Relaxed point defects in AlGa4N5 (I-4m2)

Each is one defect in a periodic cell, named by the atoms that it adds and removes. Nearby atoms may have rearranged, and its site needn't be the most stable one. Unless it was free, the lattice is the bulk crystal's, which may come from another functional.

One N vacancy (Al10Ga40N49, net moment 1 μB), relaxed in r2SCAN:
99
Lattice="9.4918 -3.1639 0 -3.1639 -9.4918 0 -4.7459 -17.4016 -11.1684" pbc="T T T"
Al -1.581 -26.893 -11.159
Al -1.582 -23.731 -11.161
Al -1.584 -20.564 -11.159
Al 1.583 -20.564 -11.157
N -4.718 -25.313 -10.144
N -1.581 -25.311 -10.103
N 1.555 -25.309 -10.145
N 1.577 -22.152 -10.115
N -4.725 -22.141 -10.148
N -1.591 -22.15 -10.11
N -4.747 -18.984 -10.118
N -1.578 -18.979 -10.114
N 1.591 -18.981 -10.106
N 4.725 -18.989 -10.144
Ga 0.008 -25.321 -8.967
Ga -6.33 -22.281 -9.042
Ga -0.007 -22.151 -8.973
Ga 3.162 -22.193 -8.98
Ga -3.18 -22.135 -8.97
Ga 0.007 -18.979 -8.972
Ga 3.18 -18.996 -8.967
Ga -3.163 -18.937 -8.98
Ga -0.006 -15.81 -8.967
Ga -3.16 -15.685 -9.041
N 3.153 -23.826 -7.873
N 3.17 -20.596 -7.85
N -3.17 -20.535 -7.852
N -3.153 -17.305 -7.872
N -0.029 -23.735 -7.84
N 0 -20.566 -7.845
N 0.03 -17.396 -7.839
N 3.259 -17.412 -7.82
N -0.095 -14.226 -7.821
Ga -1.587 -20.558 -6.722
Ga 1.586 -20.574 -6.72
Ga -4.735 -17.393 -6.727
Ga -1.571 -17.383 -6.725
Ga 1.627 -17.404 -6.714
Ga 4.877 -17.405 -6.655
Ga 4.735 -14.256 -6.725
Ga -1.714 -14.234 -6.658
Ga 1.537 -14.236 -6.715
Ga -1.593 -11.082 -6.728
N -1.585 -18.973 -5.598
N 1.588 -18.988 -5.59
N -4.746 -15.844 -5.559
N -1.58 -15.835 -5.56
N 1.582 -15.819 -5.589
N 4.742 -15.803 -5.559
N 1.576 -12.651 -5.593
N 4.749 -12.666 -5.597
N -1.583 -12.631 -5.563
N -1.582 -9.492 -5.603
Ga 0.005 -12.651 -4.451
Ga 3.164 -12.659 -4.466
Ga 6.33 -12.654 -4.462
Ga -0.001 -9.493 -4.463
Ga 3.163 -9.49 -4.466
Ga 3.158 -18.987 -4.447
Ga -3.162 -15.832 -4.434
Ga 0.008 -15.821 -4.45
Ga 3.155 -15.816 -4.448
Ga -3.165 -12.643 -4.436
N -3.163 -14.237 -3.319
N 0.004 -14.235 -3.325
N 3.159 -14.232 -3.323
N -3.163 -11.061 -3.315
N 0.004 -11.069 -3.323
N 3.162 -11.076 -3.336
N 6.324 -11.079 -3.321
N -0.001 -7.923 -3.314
N 3.166 -7.914 -3.327
N 6.324 -7.909 -3.322
Ga 1.58 -14.232 -2.186
Ga 4.742 -14.232 -2.192
Ga -1.577 -11.07 -2.191
Ga 1.587 -11.075 -2.191
Ga 4.738 -11.077 -2.194
Ga -1.585 -7.915 -2.188
Ga 1.587 -7.917 -2.191
Ga 4.742 -7.91 -2.189
Ga 7.908 -7.908 -2.19
Ga 1.588 -4.745 -2.191
N 4.736 -9.493 -1.055
N -1.583 -6.328 -1.051
N 1.592 -6.331 -1.056
N 1.587 -3.16 -1.05
N 1.582 -12.653 -1.038
N 4.739 -12.656 -1.047
N -1.581 -9.494 -1.042
N 1.589 -9.497 -1.046
N 4.741 -6.325 -1.049
N 7.908 -6.323 -1.049
Al 0.006 -9.497 -0.003
Al 6.318 -9.494 -0.013
Al 0.01 -6.327 -0.014
Al 6.323 -6.322 -0.005
Al 0.003 -3.156 -0.007
Al 9.487 -3.17 -0.003
